Relaxed structures: Pmn21 Cu2ZnSiS4(010) on Fm-3m PbF2(111)

2 cells of Cu2ZnSiS4(010) on 6 of PbF2(111), with [100] along [1-21]; the film is strained by +2.5% and −0.9% in the plane and −0.4% along its normal. The learned potential PET-MAD placed the film on the substrate, for up to three pairs of terminations. DFT then relaxed up to 6 Å on each side of the interface, with the rest of the substrate held and the rest of the film rigid, and the same atoms of each slab alone.

The interface (24 Cu, 72 F, 36 Pb, 48 S, 12 Si and 12 Zn atoms), relaxed in r2SCAN+rVV10:
204
Lattice="0 7.2183 0 -12.5025 0 0 0 0 51.2" pbc="T T F"
F -8.336 0.006 6.82
F -4.169 0.006 6.82
F -0.001 0.006 6.82
F -10.42 3.616 6.82
F -6.252 3.616 6.82
F -2.085 3.616 6.82
Pb -10.425 1.208 7.483
Pb -6.258 1.208 7.483
Pb -2.09 1.208 7.483
Pb -8.342 4.817 7.483
Pb -4.174 4.817 7.483
Pb -0.007 4.817 7.483
F -8.336 2.412 8.41
F -4.168 2.412 8.41
F -0.001 2.412 8.41
F -10.42 6.021 8.41
F -6.252 6.021 8.41
F -2.085 6.021 8.41
F -10.417 1.206 9.944
F -6.25 1.206 9.944
F -2.082 1.206 9.944
F -12.501 4.815 9.944
F -8.334 4.815 9.944
F -4.166 4.815 9.944
Pb -8.338 2.409 10.87
Pb -4.171 2.409 10.87
Pb -0.003 2.409 10.87
Pb -10.422 6.019 10.87
Pb -6.255 6.019 10.87
Pb -2.087 6.019 10.87
F -8.335 0 11.74
F -4.168 0 11.74
F 0 0 11.74
F -10.419 3.609 11.74
F -6.251 3.609 11.74
F -2.084 3.609 11.74
F -8.335 2.406 13.442
F -4.168 2.406 13.442
F 0 2.406 13.442
F -10.419 6.015 13.442
F -6.251 6.015 13.442
F -2.084 6.015 13.442
Pb -8.335 0 14.292
Pb -4.168 0 14.292
Pb 0 0 14.292
Pb -10.419 3.609 14.292
Pb -6.251 3.609 14.292
Pb -2.084 3.609 14.292
F -10.419 1.203 15.143
F -6.251 1.203 15.143
F -2.084 1.203 15.143
F -8.335 4.812 15.143
F -4.168 4.812 15.143
F 0 4.812 15.143
F -8.335 0 16.844
F -4.168 0 16.844
F 0 0 16.844
F -10.419 3.609 16.844
F -6.251 3.609 16.844
F -2.084 3.609 16.844
Pb -10.419 1.203 17.695
Pb -6.251 1.203 17.695
Pb -2.084 1.203 17.695
Pb -8.335 4.812 17.695
Pb -4.168 4.812 17.695
Pb 0 4.812 17.695
F -8.335 2.406 18.546
F -4.168 2.406 18.546
F 0 2.406 18.546
F -10.419 6.015 18.546
F -6.251 6.015 18.546
F -2.084 6.015 18.546
F -10.419 1.203 20.247
F -6.251 1.203 20.247
F -2.084 1.203 20.247
F -8.335 4.812 20.247
F -4.168 4.812 20.247
F 0 4.812 20.247
Pb -8.341 2.397 21.091
Pb -4.165 2.419 21.124
Pb -0.008 2.409 21.124
Pb -10.427 6.033 21.125
Pb -6.266 6.008 21.123
Pb -2.087 6.007 21.092
F -0.032 0.086 22.031
F -10.333 3.575 21.976
F -2.155 3.575 22.009
F -6.271 3.684 22.03
F -8.406 7.176 22.011
F -4.083 7.167 21.996
F -4.706 2.085 23.554
F -7.95 2.173 23.57
F -0.013 2.973 23.561
F -10.927 5.732 23.564
F -1.732 5.825 23.559
F -6.264 6.527 23.559
F -10.443 1.17 23.722
F -4.2 4.751 23.725
F -2.118 1.237 23.82
F -8.335 4.809 23.803
Pb -10.358 3.561 24.328
Pb -4.125 7.166 24.331
Pb -8.35 0.001 24.392
Pb -0.022 0.011 24.383
Pb -6.258 3.601 24.385
Pb -2.1 3.64 24.404
F -6.392 1.189 25.567
F -0.171 5 25.568
S -9.865 1.614 27.306
S -3.591 1.61 27.291
S -3.616 5.036 27.318
S -9.838 5.07 27.31
Cu -5.818 1.469 27.504
Cu -12.075 5.124 27.515
Cu -11.998 1.54 27.882
Cu -5.747 5.066 27.906
S -6.984 3.259 28.278
S -0.739 3.336 28.3
Si -9.153 3.348 28.367
Si -2.906 3.305 28.384
Zn -9.145 6.939 28.526
Zn -2.903 6.949 28.499
S -0.52 6.891 28.542
S -6.769 6.936 28.562
Zn -12.23 3.318 30.412
S -9.871 3.32 30.39
Zn -5.984 3.303 30.404
S -3.626 3.31 30.403
Si -12.267 6.913 30.555
S -10.112 6.923 30.633
Si -6.011 6.925 30.566
S -3.856 6.926 30.622
S -6.773 1.432 31.599
S -0.517 1.424 31.595
Cu -9.053 1.525 31.55
Cu -2.792 1.518 31.553
Cu -9.043 5.107 31.552
Cu -2.8 5.11 31.55
S -6.766 5.194 31.6
S -0.52 5.192 31.599
Cu -12.191 1.487 33.742
Cu -5.94 1.487 33.742
S -9.894 1.598 33.694
S -3.643 1.598 33.694
S -9.893 5.029 33.692
S -3.641 5.029 33.692
Cu -12.186 5.137 33.744
Cu -5.935 5.137 33.744
Si -9.135 3.313 34.745
S -6.98 3.314 34.676
Si -2.884 3.313 34.745
S -0.729 3.314 34.676
Zn -9.148 6.922 34.869
S -6.775 6.922 34.91
Zn -2.897 6.922 34.869
S -0.524 6.922 34.91
S -9.9 3.315 36.741
S -3.649 3.315 36.741
Zn -12.271 3.314 36.788
Zn -6.019 3.314 36.788
Si -12.264 6.924 36.908
Si -6.013 6.924 36.908
S -10.109 6.924 36.979
S -3.858 6.924 36.979
Cu -9.063 1.532 37.911
Cu -2.812 1.532 37.911
Cu -9.062 5.098 37.911
Cu -2.811 5.098 37.911
S -6.77 1.421 37.96
S -0.519 1.421 37.96
S -6.768 5.208 37.961
S -0.517 5.208 37.961
S -9.895 1.587 40.05
S -3.644 1.587 40.05
S -9.893 5.052 40.049
S -3.642 5.052 40.049
Cu -12.178 1.487 40.101
Cu -5.927 1.487 40.101
Cu -12.176 5.144 40.104
Cu -5.924 5.144 40.104
S -6.978 3.316 41.011
S -0.727 3.316 41.011
Si -9.129 3.319 41.066
Si -2.878 3.319 41.066
Zn -9.107 6.928 41.259
S -6.743 6.926 41.271
Zn -2.856 6.928 41.259
S -0.492 6.926 41.271
S -9.912 3.318 43.06
S -3.661 3.318 43.06
Zn -12.317 3.322 43.164
Zn -6.066 3.322 43.164
Si -12.293 6.929 43.314
Si -6.042 6.929 43.314
S -10.119 6.926 43.399
S -3.867 6.926 43.399
Cu -8.819 1.49 43.713
Cu -2.568 1.49 43.713
Cu -8.815 5.145 43.716
Cu -2.564 5.145 43.716
S -6.726 1.429 44.375
S -0.475 1.429 44.375
S -6.723 5.211 44.379
S -0.472 5.211 44.379

The strained slab of Pmn21 Cu2ZnSiS4(010) alone (24 Cu, 48 S, 12 Si and 12 Zn atoms), relaxed in r2SCAN+rVV10:
96
Lattice="0 7.2183 0 -12.5025 0 0 0 0 30.24" pbc="T T F"
S -9.858 1.587 6.568
S -3.607 1.587 6.568
S -9.859 5.034 6.569
S -3.608 5.034 6.569
Cu -11.965 1.529 7.202
Cu -5.714 1.529 7.202
Cu -11.966 5.091 7.203
Cu -5.715 5.091 7.203
Si -9.184 3.31 7.636
S -7 3.31 7.553
Si -2.933 3.31 7.636
S -0.749 3.31 7.553
Zn -9.195 6.92 7.78
Zn -2.943 6.92 7.78
S -6.795 6.919 7.87
S -0.544 6.919 7.87
Zn -12.233 3.311 9.688
S -9.87 3.31 9.677
Zn -5.982 3.311 9.688
S -3.619 3.31 9.677
Si -12.268 6.919 9.875
S -10.115 6.919 9.927
Si -6.017 6.919 9.875
S -3.863 6.919 9.927
Cu -9.056 1.522 10.844
Cu -2.805 1.522 10.844
Cu -9.055 5.097 10.843
Cu -2.804 5.097 10.843
S -6.777 1.436 10.894
S -0.526 1.436 10.894
S -6.777 5.185 10.895
S -0.526 5.185 10.895
Cu -12.2 1.481 13.035
Cu -5.949 1.481 13.035
S -9.903 1.592 12.987
S -3.652 1.592 12.987
S -9.902 5.023 12.985
S -3.65 5.023 12.985
Cu -12.195 5.131 13.037
Cu -5.944 5.131 13.037
Si -9.144 3.307 14.038
S -6.989 3.308 13.969
Si -2.893 3.307 14.038
S -0.738 3.308 13.969
Zn -9.157 6.916 14.163
S -6.784 6.916 14.203
Zn -2.906 6.916 14.163
S -0.533 6.916 14.203
S -9.909 3.309 16.034
S -3.658 3.309 16.034
Zn -12.28 3.308 16.081
Zn -6.028 3.308 16.081
Si -12.273 6.918 16.201
Si -6.022 6.918 16.201
S -10.118 6.918 16.273
S -3.867 6.918 16.273
Cu -9.072 1.526 17.204
Cu -2.821 1.526 17.204
Cu -9.071 5.092 17.205
Cu -2.82 5.092 17.205
S -6.779 1.415 17.254
S -0.528 1.415 17.254
S -6.777 5.202 17.255
S -0.526 5.202 17.255
S -9.904 1.581 19.343
S -3.653 1.581 19.343
S -9.902 5.046 19.343
S -3.651 5.046 19.343
Cu -12.187 1.481 19.394
Cu -5.936 1.481 19.394
Cu -12.184 5.138 19.398
Cu -5.933 5.138 19.398
S -6.987 3.311 20.304
S -0.736 3.311 20.304
Si -9.138 3.313 20.36
Si -2.887 3.313 20.36
Zn -9.116 6.922 20.553
S -6.752 6.921 20.564
Zn -2.865 6.922 20.553
S -0.501 6.921 20.564
S -9.921 3.312 22.353
S -3.67 3.312 22.353
Zn -12.326 3.316 22.457
Zn -6.075 3.316 22.457
Si -12.303 6.923 22.607
Si -6.051 6.923 22.607
S -10.128 6.92 22.693
S -3.876 6.92 22.693
Cu -8.828 1.484 23.006
Cu -2.577 1.484 23.006
Cu -8.824 5.139 23.01
Cu -2.573 5.139 23.01
S -6.735 1.423 23.668
S -0.484 1.423 23.668
S -6.732 5.206 23.673
S -0.481 5.206 23.673
